Trigonal YCoH6 from first principles

This crystal was derived from LaCoH6 (R-3m; itself a constructed crystal) by replacing La by Y.

The geometry is from r2SCAN (our DFT code, 500 eV cutoff) under symmetry constraints. Single-point runs followed with the hybrid HSE06 (VASP). Values from PBEsol (VASP) follow a separate relaxation.

Computing times, on virtual CPUs of a shared AMD EPYC server
Method | k-points | One run
r2SCAN (our DFT code) | 7×7×7 | 20 s on 1 CPU
PBEsol (VASP) | 7×7×7 | not given
TPSS (VASP) | 7×7×7 | not given
r2SCAN0 (VASP) | 4×4×4 | not given
HSE06 (VASP) | 4×4×4 | not given
RPA@r2SCAN (VASP) | n/a | not given
HSE06+BSE (VASP) | 7×7×7 | not given
PBEsol+DMFT (w2dynamics) | 14×14×14 | not given
One run is the wall time to compute the 8-atom cell from scratch, at fixed geometry with those k-points, plus any analysis of its bands, orbitals and charges, which differs between methods. The time of a method with +BSE in its name includes its semilocal bands and screening, but not the run whose gap it borrows. The RPA's time for a cell covers about twenty starts of its program, on the primitive cell and several k-meshes, which count as one run. DMFT's k-points and times are for primitive cells, which can have fewer atoms, and one run covers its bands and all the iterations of its loop.

The properties listed below are for a state with no moment on Co.

The crystal is trigonal, R-3m (No. 166, hexagonal axes), with a = 4.292 Å, c = 11.053 Å. Its sites are H 18h (0.5017, 0.0034, 0.0915); Co 3b (0, 0, 1/2); Y 3a (0, 0, 0).

Band gap (eV): r2SCAN gives 1.90, HSE06 gives 2.43, PBEsol gives 1.21
Formation energy (eV/atom): r2SCAN gives −0.413, PBEsol gives −0.434
Volume per atom (Å³): r2SCAN gives 7.35, PBEsol gives 7.03
Mean static permittivity: r2SCAN gives 33.3, PBEsol gives 37.2
Bulk modulus (GPa): PBEsol gives 88
Harmonic-mean electron mass (m_e): r2SCAN gives 0.683, PBEsol gives 0.679

In r2SCAN the gap is indirect; the valence edge is mainly H s; the conduction edge is mainly Co d and Y d. GAM in the program VASP disagrees on the formation energy, giving 0.002 eV/atom. r2SCAN0 typically makes a semiconductor's gap 0.7 eV too wide. The hybrid r2SCAN0 in the program VASP disagrees on the band gap, giving 3.50 eV. Dynamical mean-field theory (PBEsol+DMFT in w2dynamics; U = 7.3 eV and J = 0.88 eV on Co d) describes the paramagnet at 600 K. Such results depend on U and J, and a gap is typically 0.6 eV off. The paramagnet is an insulator, whose states are 79% Co d just below the gap and 47% just above. It has a gap of about 1.2 eV and no large unscreened d moment. Excitons were added by the Bethe-Salpeter equation (HSE06+BSE, in VASP), on r2SCAN bands moved rigidly to the gap of HSE06. In tests, such excitons' binding energies lay 10 to 90% above those of published calculations. The ions are held still. In a polar crystal their screening weakens the real binding, at times severalfold if it is well under 1 eV. In HSE06+BSE, the lowest direct exciton's binding energy is 0.56 eV. The binding energy counts from the smallest direct gap, and that exciton is dark or weak.

At 0 K, r2SCAN finds no imaginary vibration at the zone centre, though GAM in the program VASP finds a vibration that is very soft or unstable. The RPA's numerical error is about 5 meV per atom in a crystal with a clear gap and 15 in one without, or at times three times that, so it doesn't resolve smaller differences. Its formation energies count from magnetic elements whose own energies can be 0.1 to 0.2 eV per atom off. In RPA@r2SCAN (VASP), at the r2SCAN geometry, this crystal's formation energy from the elements is −0.309 eV/atom.